Relaxed surfaces of BaAgGa6 (P4/mmm)

Miller indices refer to the conventional cell with roughly a = 4.7 Å, c = 8.0 Å. A slab's termination, or an adsorbate's site, needn't be the most stable one. Unless it was free, the lattice is the bulk crystal's, which may come from another functional.

A (100) slab (3 Ag, 3 Ba and 18 Ga atoms), relaxed in r2SCAN with the first 8 atoms held:
24
Lattice="4.6043 0 0 0 7.942 0 0 0 27.3108" pbc="T T F"
Ba 0 0 12.504
Ga 2.302 2.621 12.504
Ag 0 3.971 12.504
Ga 2.302 5.321 12.504
Ga 2.302 1.291 14.806
Ga 0 2.621 14.806
Ga 0 5.321 14.806
Ga 2.302 6.651 14.806
Ba 0 0 7.816
Ga 2.302 2.612 7.924
Ag 0 3.971 7.873
Ga 2.302 5.33 7.924
Ga 2.302 1.277 10.205
Ga 0 2.617 10.163
Ga 0 5.325 10.163
Ga 2.302 6.665 10.205
Ga 2.302 2.617 17.116
Ag 0 3.971 17.139
Ga 2.302 5.324 17.116
Ba 0 0 17.171
Ga 2.302 1.327 19.432
Ga 2.302 6.614 19.432
Ga 0 2.664 19.585
Ga 0 5.278 19.585

A (102) slab (4 Ag, 4 Ba and 24 Ga atoms), relaxed in r2SCAN:
32
Lattice="4.6043 0 0 0 12.1603 0 0 0 26.8662" pbc="T T F"
Ga 2.302 11.012 8.207
Ga 0 5.18 8.505
Ga 2.302 1.35 8.592
Ba 0 8.654 8.825
Ag 0 2.646 8.946
Ga 0 12.07 9.307
Ga 2.302 6.094 9.389
Ga 2.302 3.581 9.97
Ga 2.302 10.423 10.839
Ga 0 1.688 11.441
Ga 2.302 7.8 11.37
Ag 0 11.245 11.928
Ba 0 5.2 12.023
Ga 2.302 2.585 12.428
Ga 0 8.638 12.386
Ga 2.302 12.122 12.936
Ga 2.302 6.926 13.931
Ga 2.302 4.302 14.438
Ga 0 10.409 14.48
Ba 0 1.688 14.844
Ag 0 7.803 14.939
Ga 0 5.199 15.425
Ga 2.302 11.247 15.496
Ga 2.302 8.625 16.028
Ga 2.302 3.306 16.896
Ga 2.302 0.794 17.477
Ga 0 6.978 17.559
Ag 0 4.241 17.921
Ba 0 10.393 18.041
Ga 2.302 5.537 18.274
Ga 0 1.708 18.362
Ga 2.302 8.036 18.659

A (111) slab (8 Ag, 8 Ba and 48 Ga atoms), relaxed in r2SCAN:
64
Lattice="9.1801 0 0 4.5615 12.1764 0 0 0 27.8497" pbc="T T F"
Ag 2.484 0.957 8.646
Ga 11.263 11.136 8.993
Ga 9.781 2.555 9.119
Ga 8.923 5.035 9.147
Ga 4.22 5.203 9.088
Ga 7.783 8.238 9.124
Ga 6.797 10.676 9.06
Ba 6.527 2.53 9.153
Ba 4.371 8.578 9.21
Ga 13.666 12.12 9.573
Ga 6.636 6.025 9.716
Ga 11.125 6.274 9.658
Ga 10.224 8.846 9.665
Ga 3.26 3.03 9.937
Ga 9.061 12.072 9.871
Ag 10.381 4.11 11.198
Ag 8.192 9.915 11.179
Ga 9.088 1.803 11.782
Ga 5.701 10.776 11.767
Ga 4.571 1.719 11.868
Ga 11.422 7.811 11.911
Ga 7.923 4.836 11.951
Ga 6.831 7.738 11.956
Ba 11.392 11.272 12.376
Ba 4.498 5.192 12.478
Ga 6.785 2.593 12.793
Ga 4.484 8.657 12.797
Ga 2.323 2.591 12.989
Ga 8.031 11.768 12.988
Ga 10.301 5.759 13.137
Ga 9.225 8.621 13.118
Ag 1.12 0.415 13.751
Ag 8.003 6.528 14.099
Ga 8.002 1.184 14.713
Ga 4.46 10.498 14.732
Ga 6.8 4.351 14.861
Ga 5.654 7.351 14.862
Ga 2.338 4.349 15.057
Ga 9.201 10.462 15.053
Ba 4.625 1.751 15.372
Ba 11.473 7.847 15.474
Ga 1.2 2.107 15.899
Ga 11.443 11.308 15.939
Ga 6.853 11.38 15.894
Ga 4.552 5.224 15.982
Ga 9.215 5.139 16.067
Ga 7.984 8.343 16.083
Ag 7.922 2.832 16.652
Ag 5.492 9.204 16.671
Ga 5.863 3.913 17.913
Ga 4.624 7.047 17.979
Ga 2.487 0.918 18.134
Ga 7.178 0.669 18.192
Ga 12.641 10.273 18.185
Ga 9.199 6.999 18.276
Ba 9.314 10.541 18.64
Ga 9.381 1.908 18.703
Ba 2.595 4.413 18.697
Ga 8.523 4.387 18.731
Ga 5.901 10.881 18.726
Ga 4.903 1.739 18.762
Ga 6.888 8.443 18.79
Ga 11.602 7.983 18.857
Ag 6.639 5.985 19.204

A (110) slab (4 Ag, 4 Ba and 24 Ga atoms), relaxed in r2SCAN:
32
Lattice="6.5115 0 0 0 7.942 0 0 0 28.8229" pbc="T T F"
Ga 5.446 3.253 8.377
Ga 1.066 4.689 8.377
Ba 3.256 0 9.371
Ag 3.256 3.971 9.441
Ga 0.002 1.275 9.657
Ga 6.51 6.667 9.657
Ga 1.649 2.628 11.133
Ga 4.863 5.314 11.133
Ga 4.846 2.605 11.192
Ga 1.666 5.337 11.192
Ba 0 0 12.828
Ga 3.246 1.283 12.774
Ag 0 3.971 12.792
Ga 3.266 6.659 12.774
Ga 1.624 2.62 14.411
Ga 4.88 2.62 14.412
Ga 1.632 5.322 14.412
Ga 4.887 5.322 14.411
Ba 3.256 0 15.995
Ga 6.501 1.283 16.049
Ag 3.256 3.971 16.031
Ga 0.01 6.659 16.049
Ga 1.59 2.605 17.631
Ga 4.921 5.337 17.631
Ga 4.904 2.628 17.69
Ga 1.607 5.314 17.69
Ga 3.258 1.275 19.166
Ga 3.254 6.667 19.166
Ag 0 3.971 19.382
Ba 0 0 19.452
Ga 2.19 3.253 20.446
Ga 4.322 4.689 20.446

A (201) slab (10 Ag, 10 Ba and 60 Ga atoms), relaxed in r2SCAN:
80
Lattice="4.6043 0 0 0 33.0755 0 0 0 26.8556" pbc="T T F"
Ba 0 0.177 7.982
Ga 0 27.743 8.339
Ga 0 11.139 8.354
Ga 2.302 10.27 8.591
Ga 2.302 26.89 8.608
Ga 2.302 2.544 8.671
Ag 0 3.849 9.021
Ga 0 13.545 9.111
Ag 0 20.674 9.079
Ga 2.302 21.934 9.091
Ga 0 30.08 9.244
Ga 2.302 5.121 9.43
Ga 2.302 19.337 9.373
Ga 2.302 14.602 9.582
Ga 2.302 31.241 9.707
Ba 0 24.336 9.916
Ba 0 7.696 9.989
Ga 2.302 17.02 10.369
Ga 2.302 0.603 10.536
Ga 0 1.926 10.849
Ga 0 18.371 10.779
Ag 0 11.499 11.136
Ga 2.302 10.109 11.168
Ga 2.302 26.7 11.169
Ag 0 28.091 11.175
Ga 2.302 12.787 11.514
Ga 0 4.538 11.597
Ga 2.302 29.386 11.573
Ga 0 21.007 11.67
Ga 2.302 22.274 11.823
Ga 2.302 5.76 12.022
Ba 0 15.235 12.221
Ba 0 31.806 12.359
Ga 2.302 24.682 12.72
Ga 2.302 8.166 12.79
Ga 0 9.526 13.035
Ga 2.302 17.738 12.95
Ga 0 26.057 12.992
Ga 2.302 1.271 13.105
Ag 0 2.577 13.422
Ag 0 19.025 13.434
Ga 0 12.076 13.82
Ga 2.302 20.331 13.751
Ga 2.302 3.863 13.905
Ga 0 28.62 13.863
Ga 2.302 13.436 14.065
Ga 2.302 29.996 14.136
Ba 0 22.872 14.497
Ba 0 6.367 14.635
Ga 2.302 15.842 14.834
Ga 2.302 32.404 15.033
Ga 0 0.595 15.186
Ga 2.302 8.815 15.342
Ga 0 17.064 15.259
Ga 2.302 25.291 15.282
Ag 0 10.103 15.72
Ga 2.302 11.493 15.688
Ag 0 26.587 15.68
Ga 2.302 27.977 15.687
Ga 0 19.676 16.007
Ga 0 3.231 16.077
Ga 2.302 20.999 16.32
Ga 2.302 4.582 16.487
Ba 0 13.906 16.867
Ba 0 30.342 16.939
Ga 2.302 23.436 17.149
Ga 2.302 7 17.273
Ga 2.302 16.481 17.426
Ga 2.302 2.265 17.483
Ga 0 24.598 17.611
Ga 0 8.057 17.745
Ag 0 0.928 17.776
Ag 0 17.753 17.834
Ga 2.302 32.743 17.765
Ga 2.302 19.058 18.185
Ga 2.302 27.788 18.247
Ga 2.302 11.332 18.264
Ga 0 10.463 18.502
Ga 0 26.934 18.517
Ba 0 21.425 18.874

A (211) slab (12 Ag, 12 Ba and 72 Ga atoms), relaxed in r2SCAN:
96
Lattice="10.27 0 0 -2.1153 16.4498 0 0 0 27.7592" pbc="T T F"
Ba 8.041 16.398 7.937
Ga 1.187 3.201 8.422
Ga 6.016 11.898 8.548
Ga 0.892 15.064 8.618
Ga 7.094 6.89 8.657
Ga 3.823 3.423 8.852
Ag 1.054 5.752 8.947
Ga 8.661 11.193 8.901
Ag 5.028 14.22 8.955
Ga 2.831 1.094 9.182
Ga 6.939 9.357 9.186
Ga -1.056 13.543 9.339
Ga 5.095 5.473 9.359
Ga 7.192 0.345 9.571
Ba 8.126 3.662 9.671
Ga 1.131 8.336 9.689
Ba 1.998 11.863 9.672
Ga 9.195 6.878 10.13
Ga 2.923 15.233 10.14
Ag 5.009 1.42 10.644
Ga 3.032 6.37 10.632
Ga 5.094 10.345 10.643
Ga 7.119 14.399 10.602
Ga 0.865 1.944 10.68
Ag -1.023 9.465 10.804
Ga 1.005 4.505 11.237
Ga 3.091 8.911 11.244
Ga 9.201 0.477 11.322
Ga 5.107 12.849 11.315
Ga 5.161 3.928 11.564
Ga -0.995 12.089 11.612
Ba 6.131 7.263 11.999
Ba -0.114 15.434 11.995
Ga 3.015 2.295 12.224
Ga 7.206 10.509 12.246
Ga 7.076 1.598 12.359
Ga 2.977 13.897 12.441
Ga 9.198 5.604 12.484
Ga 1.009 9.845 12.529
Ag 3.051 4.881 12.897
Ag 7.22 13.091 12.989
Ga 5.074 0.049 13.089
Ga 7.204 4.112 13.173
Ga -1.041 8.208 13.197
Ga 1.043 12.381 13.179
Ga 3.105 7.47 13.541
Ga 7.191 15.68 13.655
Ba -0.045 2.56 13.877
Ba 4.122 10.819 13.882
Ga 5.041 14.15 14.104
Ga 0.972 5.91 14.218
Ga 3.035 0.999 14.581
Ga 5.118 5.171 14.562
Ga 7.143 9.268 14.586
Ga -0.997 13.331 14.671
Ag 7.128 0.288 14.77
Ag 1.026 8.499 14.862
Ga 3.068 3.535 15.23
Ga 5.149 7.776 15.275
Ga -1.015 15.932 15.318
Ga 7.272 11.781 15.4
Ga 7.141 2.871 15.514
Ga 1.063 11.085 15.535
Ba 8.217 6.117 15.76
Ba 2.076 14.395 15.764
Ga 5.072 1.291 16.147
Ga -1.084 9.452 16.195
Ga 9.241 0.531 16.444
Ga 5.146 12.903 16.437
Ga 0.986 4.469 16.515
Ga 3.073 8.875 16.522
Ag 5.1 3.915 16.955
Ga 9.253 3.034 17.116
Ga 1.046 7.01 17.128
Ga 3.212 11.436 17.079
Ag -0.932 11.96 17.115
Ga 5.113 15.43 17.157
Ga 5.153 6.501 17.629
Ga -0.961 14.597 17.62
Ba 2.079 1.516 18.087
Ga 2.946 5.044 18.07
Ba 6.222 9.718 18.089
Ga 7.156 13.034 18.189
Ga -1.018 7.907 18.401
Ga 3.018 16.286 18.42
Ga 7.409 4.023 18.574
Ga 1.246 12.286 18.577
Ag 3.024 7.627 18.812
Ag 7.204 15.61 18.804
Ga 5.686 2.187 18.858
Ga 0.255 9.956 18.907
Ga 7.254 6.49 19.102
Ga 1.07 14.766 19.142
Ga 8.332 1.482 19.212
Ga 2.89 10.179 19.337
Ba 4.192 13.431 19.822

A (112) slab (5 Ag, 5 Ba and 30 Ga atoms), relaxed in r2SCAN:
40
Lattice="6.5115 0 0 0 10.27 0 0 0 27.5083" pbc="T T F"
Ga 0 2.28 7.84
Ga 1.987 0.658 8.255
Ga 4.525 0.658 8.255
Ba 3.256 4.025 8.602
Ag 0 9.298 8.769
Ga 1.389 7.059 9.311
Ga 5.123 7.059 9.311
Ga 0 4.852 9.355
Ga 3.256 1.125 10.556
Ga 1.715 9.308 10.81
Ga 4.796 9.308 10.81
Ag 3.256 7.144 11.169
Ba 0 2.025 11.336
Ga 1.557 5.095 11.565
Ga 4.954 5.095 11.565
Ga 3.256 3.109 12.117
Ga 0 9.231 12.884
Ga 1.619 7.161 13.277
Ga 4.893 7.161 13.277
Ag 0 5.084 13.754
Ba 3.256 10.219 13.754
Ga 1.619 3.007 14.232
Ga 4.893 3.007 14.232
Ga 0 0.937 14.625
Ga 3.256 7.059 15.392
Ga 1.557 5.073 15.944
Ga 4.954 5.073 15.944
Ba 0 8.143 16.172
Ag 3.256 3.024 16.339
Ga 1.715 0.86 16.698
Ga 4.796 0.86 16.698
Ga 3.256 9.043 16.952
Ga 1.389 3.109 18.197
Ga 5.123 3.109 18.197
Ga 0 5.316 18.154
Ag 0 0.87 18.739
Ba 3.256 6.143 18.907
Ga 1.987 9.51 19.253
Ga 4.525 9.51 19.253
Ga 0 7.888 19.668

A (100) slab (6 Ag, 6 Ba and 36 Ga atoms), relaxed in r2SCAN:
48
Lattice="4.6043 0 0 0 15.8839 0 0 0 29.6129" pbc="T T F"
Ga 2.302 2.421 7.669
Ag 0 3.694 7.913
Ba 0 15.88 7.928
Ga 2.302 4.876 8.618
Ga 0 10.641 10.041
Ga 0 5.444 10.133
Ga 0 13.188 10.068
Ga 2.302 1.246 10.163
Ga 2.302 9.447 10.203
Ga 2.302 14.49 10.151
Ga 0 2.575 10.257
Ga 2.302 6.856 10.251
Ag 0 4.004 12.443
Ba 0 0.007 12.493
Ga 2.302 2.656 12.475
Ga 2.302 5.383 12.509
Ba 0 8.027 12.48
Ag 0 11.974 12.51
Ga 2.302 13.303 12.506
Ga 2.302 10.62 12.561
Ga 0 5.363 14.748
Ga 2.302 1.334 14.77
Ga 0 2.667 14.775
Ga 2.302 6.705 14.817
Ga 2.302 9.276 14.843
Ga 0 10.609 14.838
Ga 2.302 14.647 14.796
Ga 0 13.305 14.865
Ba 0 0.085 17.133
Ga 2.302 2.678 17.052
Ag 0 4.032 17.103
Ga 2.302 5.361 17.107
Ba 0 7.949 17.12
Ga 2.302 10.598 17.138
Ga 2.302 13.325 17.104
Ag 0 11.946 17.17
Ga 2.302 1.505 19.41
Ga 0 10.517 19.356
Ga 2.302 14.798 19.362
Ga 0 5.246 19.545
Ga 2.302 6.548 19.462
Ga 2.302 9.188 19.45
Ga 0 13.386 19.48
Ga 0 2.699 19.572
Ga 2.302 12.818 20.995
Ba 0 7.938 21.685
Ag 0 11.636 21.7
Ga 2.302 10.363 21.944
